Relaxed structures from a DFT study of these cases:
- the reaction Hf* + CO(g) → Hf(CO)* at a top Hf atom (originally bonded to 6 F) on amorphous HfF4
- the reaction Hf(CO)* + 4 F* → Hf vacancy + HfF4(CO)(g) at a top Hf atom (originally bonded to 6 F) on amorphous HfF4
- the reaction Hf* + 4 F* → Hf vacancy + HfF4(g) at a top Hf atom (originally bonded to 6 F) on amorphous HfF4
- the reaction Hf* + 4 F* + CO(g) → Hf vacancy + HfF4(CO)(g) at a top Hf atom (originally bonded to 6 F) on amorphous HfF4
- a top Hf atom (originally bonded to 6 F) carrying 1 CO on amorphous HfF4

They can include metastable forms and reference structures, such as a clean host or a free molecule. Learned potentials proposed many of the starting structures, and made any amorphous part.

A slab (CF84Hf21O), relaxed in r2SCAN+rVV10 with the first 41 atoms held:
107
Lattice="11.8 0 0 0 11.8 0 0 0 30" pbc="T T F"
F 5.717 9.584 6
F 1.492 7.548 6.907
F 9.397 2.659 7.144
F 1.214 11.111 7.293
F 5.964 4.958 7.647
F 2.848 3.16 7.697
F 9.274 11.02 7.718
F 5.382 11.571 7.737
F 3.58 6.214 7.822
F 3.494 8.928 7.803
Hf 5.394 9.531 7.841
F 5.854 7.575 8.051
F 11.416 1.073 8.326
F 5.754 2.096 8.572
F 0.294 3.442 8.555
F 7.288 9.639 8.612
F 8.407 6.707 8.658
Hf 2.073 7.484 8.687
Hf 10.201 2.698 8.822
F 10.072 4.825 8.817
F 11.653 7.276 8.796
F 3.118 0.094 8.944
F 1.584 5.478 9.087
Hf 5.205 5.897 9.073
Hf 1.021 11.507 9.11
F 1.482 9.423 9.271
Hf 2.189 3.504 9.42
Hf 8.826 10.73 9.517
Hf 5.036 0.693 9.615
F 9.318 0.978 9.594
F 9.474 8.8 9.646
Hf 9.971 6.732 9.745
F 4.931 10.3 9.732
F 11.016 10.793 9.744
F 8.427 3.249 9.844
F 3.878 7.447 9.807
F 1.375 1.622 9.867
F 7.02 11.754 9.894
F 3.743 4.77 10.005
F 3.712 2.307 10.123
F 6.196 4.356 10.172
F 6.271 6.867 10.51
F 10.86 2.753 10.874
F 1.654 7.364 10.864
F 10.898 5.307 10.995
F 1.701 11.218 11.127
F 6.041 1.95 11.173
F 1.316 3.744 11.306
F 8.666 6.669 11.318
F 11.066 7.729 11.28
F 7.368 8.957 11.435
F 4.124 0.254 11.482
Hf 7.361 3.431 11.555
F 9.019 11.061 11.598
F 8.426 1.68 12.034
F 11.298 0.344 12.138
F 9.172 4.105 12.264
F 6.894 5.229 12.371
Hf 6.948 7.356 12.434
Hf 11.378 3.972 12.474
F 2.264 9.23 12.509
F 4.91 7.198 12.617
F 0.738 5.685 12.706
Hf 0.799 7.748 12.654
Hf 2.84 11.165 12.795
F 11.487 9.488 12.867
F 4.593 10.118 12.865
Hf 9.679 0.491 13.127
F 2.389 1.363 13.108
F 4.233 4.511 13.316
F 10.58 2.357 13.442
F 6.81 3.005 13.511
F 2.522 6.956 13.609
F 10.952 7.148 13.744
F 4.645 1.578 13.819
F 1.182 3.412 13.752
F 8.478 7.221 13.78
F 6.645 8.921 13.826
F 6.549 11.616 13.93
F 9.428 10.452 14.046
F 1.233 11.027 14.065
F 10.689 4.802 14.229
Hf 3.127 2.943 14.349
F 6.202 6.394 14.432
Hf 4.214 6.314 14.517
F 8.395 1.268 14.632
F 0.94 8.531 14.704
F 10.917 0.255 14.809
F 3.568 11.067 14.78
F 4.272 8.433 14.891
Hf 11.355 10.029 14.934
Hf 5.422 10.15 14.862
Hf 6.411 1.718 15.068
F 2.841 4.799 15.195
Hf 9.747 6.382 15.235
F 8.433 5.004 15.408
F 4.952 3.173 15.484
F 10.129 8.518 15.61
F 2.551 2.024 15.865
F 5.527 0.167 16.048
F 4.433 6.352 16.387
F 6.308 9.501 16.403
F 7.122 2.311 16.692
F 10.842 6.119 16.746
F 0.105 10.342 16.699
C 8.064 7.094 16.931
O 7.319 7.177 17.759

A slab (CF84Hf21O), relaxed in r2SCAN+rVV10 with the first 41 atoms held:
107
Lattice="11.8 0 0 0 11.8 0 0 0 30" pbc="T T F"
F 5.717 9.584 6
F 1.492 7.548 6.907
F 9.397 2.659 7.144
F 1.214 11.111 7.293
F 5.964 4.958 7.647
F 2.848 3.16 7.697
F 9.274 11.02 7.718
F 5.382 11.571 7.737
F 3.58 6.214 7.822
F 3.494 8.928 7.803
Hf 5.394 9.531 7.841
F 5.854 7.575 8.051
F 11.416 1.073 8.326
F 5.754 2.096 8.572
F 0.294 3.442 8.555
F 7.288 9.639 8.612
F 8.407 6.707 8.658
Hf 2.073 7.484 8.687
Hf 10.201 2.698 8.822
F 10.072 4.825 8.817
F 11.653 7.276 8.796
F 3.118 0.094 8.944
F 1.584 5.478 9.087
Hf 5.205 5.897 9.073
Hf 1.021 11.507 9.11
F 1.482 9.423 9.271
Hf 2.189 3.504 9.42
Hf 8.826 10.73 9.517
Hf 5.036 0.693 9.615
F 9.318 0.978 9.594
F 9.474 8.8 9.646
Hf 9.971 6.732 9.745
F 4.931 10.3 9.732
F 11.016 10.793 9.744
F 8.427 3.249 9.844
F 3.878 7.447 9.807
F 1.375 1.622 9.867
F 7.02 11.754 9.894
F 3.743 4.77 10.005
F 3.712 2.307 10.123
F 6.196 4.356 10.172
F 6.264 6.849 10.542
F 10.857 2.769 10.877
F 1.644 7.341 10.864
F 10.908 5.323 10.988
F 1.734 11.214 11.126
F 6.02 1.926 11.168
F 1.292 3.802 11.305
F 8.667 6.631 11.318
F 11.063 7.753 11.274
F 4.168 0.232 11.476
Hf 7.341 3.4 11.536
F 7.404 8.898 11.555
F 9.03 11.045 11.596
F 8.406 1.65 12.021
F 11.296 0.411 12.112
F 9.139 4.088 12.21
F 6.857 5.166 12.381
Hf 11.327 3.996 12.481
Hf 6.977 7.27 12.499
F 2.316 9.223 12.49
Hf 0.802 7.777 12.647
F 4.946 7.157 12.667
F 0.631 5.715 12.807
F 11.582 9.575 12.823
Hf 2.904 11.144 12.785
F 4.651 10.082 12.869
F 2.388 1.368 13.008
Hf 9.684 0.489 13.115
F 4.178 4.443 13.286
F 10.501 2.394 13.464
F 6.787 2.949 13.502
F 2.52 6.921 13.548
F 1.1 3.377 13.746
F 10.898 7.349 13.731
F 4.614 1.48 13.796
F 8.477 6.875 13.842
F 6.701 8.781 13.958
F 9.503 10.444 14.033
F 1.291 11.095 14.045
F 6.559 11.522 13.967
F 10.454 4.893 14.158
Hf 3.08 2.888 14.298
F 6.14 6.198 14.496
Hf 4.166 6.251 14.534
F 8.372 1.22 14.62
F 1.008 8.576 14.674
F 10.947 0.302 14.783
F 3.593 10.993 14.784
F 4.254 8.37 14.877
Hf 5.432 10.051 14.911
Hf 11.446 10.09 14.914
Hf 6.365 1.641 15.032
F 2.781 4.727 15.163
F 4.887 3.087 15.446
Hf 9.92 6.547 15.381
F 10.235 8.621 15.701
F 2.484 1.938 15.791
F 5.529 0.127 16.074
F 4.256 6.329 16.407
F 11.531 6.328 16.358
F 6.181 9.453 16.523
F 7.122 2.398 16.578
F 8.485 6.819 16.586
F 0.249 10.46 16.649
C 9.626 4.384 16.681
O 9.636 3.521 17.392

A slab (CF84Hf21O), relaxed in r2SCAN+rVV10 with the first 41 atoms held:
107
Lattice="11.8 0 0 0 11.8 0 0 0 30" pbc="T T F"
F 5.717 9.584 6
F 1.492 7.548 6.907
F 9.397 2.659 7.144
F 1.214 11.111 7.293
F 5.964 4.958 7.647
F 2.848 3.16 7.697
F 9.274 11.02 7.718
F 5.382 11.571 7.737
F 3.58 6.214 7.822
F 3.494 8.928 7.803
Hf 5.394 9.531 7.841
F 5.854 7.575 8.051
F 11.416 1.073 8.326
F 5.754 2.096 8.572
F 0.294 3.442 8.555
F 7.288 9.639 8.612
F 8.407 6.707 8.658
Hf 2.073 7.484 8.687
Hf 10.201 2.698 8.822
F 10.072 4.825 8.817
F 11.653 7.276 8.796
F 3.118 0.094 8.944
F 1.584 5.478 9.087
Hf 5.205 5.897 9.073
Hf 1.021 11.507 9.11
F 1.482 9.423 9.271
Hf 2.189 3.504 9.42
Hf 8.826 10.73 9.517
Hf 5.036 0.693 9.615
F 9.318 0.978 9.594
F 9.474 8.8 9.646
Hf 9.971 6.732 9.745
F 4.931 10.3 9.732
F 11.016 10.793 9.744
F 8.427 3.249 9.844
F 3.878 7.447 9.807
F 1.375 1.622 9.867
F 7.02 11.754 9.894
F 3.743 4.77 10.005
F 3.712 2.307 10.123
F 6.196 4.356 10.172
F 6.247 6.867 10.549
F 10.853 2.767 10.878
F 1.638 7.334 10.864
F 10.906 5.328 10.992
F 1.738 11.202 11.123
F 6.021 1.931 11.163
F 1.281 3.812 11.299
F 8.685 6.639 11.333
F 11.064 7.758 11.259
F 4.173 0.219 11.474
Hf 7.334 3.411 11.549
F 7.423 8.934 11.475
F 9.029 11.05 11.595
F 8.401 1.658 12.024
F 11.293 0.41 12.116
F 9.134 4.095 12.204
F 6.858 5.188 12.409
Hf 7.021 7.314 12.441
Hf 11.322 3.988 12.484
F 2.309 9.208 12.49
Hf 0.792 7.758 12.651
F 0.614 5.709 12.838
F 11.58 9.565 12.822
Hf 2.913 11.121 12.782
F 5.075 7.039 12.857
F 4.663 10.051 12.853
F 2.363 1.334 12.987
Hf 9.677 0.49 13.117
F 4.037 4.391 13.297
F 10.487 2.393 13.467
F 6.756 2.94 13.498
F 2.537 6.908 13.507
F 1.08 3.355 13.742
F 10.822 7.342 13.685
F 4.592 1.425 13.789
F 8.356 6.797 13.895
F 6.746 8.776 13.915
F 6.566 11.512 13.944
F 9.498 10.442 14.03
F 1.301 11.064 14.05
F 10.433 4.883 14.154
Hf 3.05 2.827 14.304
F 8.366 1.218 14.617
Hf 4.066 6.2 14.684
F 0.977 8.528 14.666
F 10.95 0.294 14.778
F 3.604 10.949 14.776
F 5.92 5.776 14.904
F 4.319 8.349 14.89
Hf 5.457 10.031 14.897
Hf 11.444 10.083 14.909
Hf 6.349 1.62 15.026
F 2.757 4.626 15.266
Hf 9.907 6.541 15.375
F 4.845 3.006 15.465
F 10.23 8.612 15.684
F 2.427 1.851 15.778
F 5.532 0.089 16.061
F 11.533 6.31 16.316
F 3.765 6.535 16.508
F 6.291 9.444 16.472
F 7.103 2.363 16.578
F 8.515 6.837 16.624
F 0.248 10.436 16.644
C 9.595 4.384 16.676
O 9.592 3.523 17.389

A slab (CF84Hf21O), relaxed in r2SCAN+rVV10 with the first 41 atoms held:
107
Lattice="11.8 0 0 0 11.8 0 0 0 30" pbc="T T F"
F 5.717 9.584 6
F 1.492 7.548 6.907
F 9.397 2.659 7.144
F 1.214 11.111 7.293
F 5.964 4.958 7.647
F 2.848 3.16 7.697
F 9.274 11.02 7.718
F 5.382 11.571 7.737
F 3.58 6.214 7.822
F 3.494 8.928 7.803
Hf 5.394 9.531 7.841
F 5.854 7.575 8.051
F 11.416 1.073 8.326
F 5.754 2.096 8.572
F 0.294 3.442 8.555
F 7.288 9.639 8.612
F 8.407 6.707 8.658
Hf 2.073 7.484 8.687
Hf 10.201 2.698 8.822
F 10.072 4.825 8.817
F 11.653 7.276 8.796
F 3.118 0.094 8.944
F 1.584 5.478 9.087
Hf 5.205 5.897 9.073
Hf 1.021 11.507 9.11
F 1.482 9.423 9.271
Hf 2.189 3.504 9.42
Hf 8.826 10.73 9.517
Hf 5.036 0.693 9.615
F 9.318 0.978 9.594
F 9.474 8.8 9.646
Hf 9.971 6.732 9.745
F 4.931 10.3 9.732
F 11.016 10.793 9.744
F 8.427 3.249 9.844
F 3.878 7.447 9.807
F 1.375 1.622 9.867
F 7.02 11.754 9.894
F 3.743 4.77 10.005
F 3.712 2.307 10.123
F 6.196 4.356 10.172
F 6.259 6.859 10.53
F 10.835 2.794 10.887
F 1.649 7.355 10.862
F 10.868 5.328 11.001
F 1.766 11.209 11.124
F 6.014 1.915 11.162
F 1.265 3.826 11.295
F 8.639 6.63 11.29
F 11.059 7.747 11.31
F 4.201 0.226 11.464
Hf 7.336 3.382 11.539
F 7.377 8.906 11.565
F 9.035 11.031 11.605
F 8.411 1.637 12.014
F 11.299 0.424 12.093
F 9.111 4.087 12.242
F 6.838 5.142 12.377
Hf 11.297 4.024 12.511
Hf 6.953 7.258 12.473
F 2.369 9.234 12.481
F 4.922 7.099 12.648
Hf 0.836 7.802 12.647
F 0.609 5.745 12.796
F 11.64 9.599 12.822
Hf 2.947 11.166 12.78
F 2.386 1.422 12.879
F 4.695 10.099 12.878
Hf 9.7 0.486 13.115
F 4.175 4.375 13.259
F 10.487 2.401 13.464
F 6.72 2.867 13.494
F 2.515 6.882 13.557
F 1.086 3.377 13.741
F 4.522 1.257 13.829
F 8.489 6.861 13.756
F 10.962 7.405 13.814
F 6.672 8.714 13.976
F 1.296 11.221 13.97
F 6.603 11.405 14.042
F 9.585 10.43 14.052
F 10.447 4.956 14.178
Hf 3.049 2.828 14.263
Hf 4.173 6.171 14.506
F 6.156 6.159 14.466
F 8.355 1.205 14.587
F 1.119 8.653 14.654
F 10.954 0.349 14.791
F 3.492 10.781 14.799
F 4.237 8.256 14.879
Hf 5.378 9.955 14.948
Hf 11.555 10.165 14.92
Hf 6.333 1.497 15.009
F 2.783 4.665 15.145
F 4.883 2.976 15.382
Hf 9.831 6.695 15.371
F 2.433 1.855 15.73
F 10.491 8.667 15.814
F 5.391 0.011 16.038
C 8.205 5.019 16.189
F 4.342 6.183 16.378
F 8.387 7.415 16.392
F 6.08 9.351 16.576
F 0.442 10.596 16.607
F 7.03 2.013 16.667
F 10.997 5.983 16.668
O 7.343 4.608 16.77
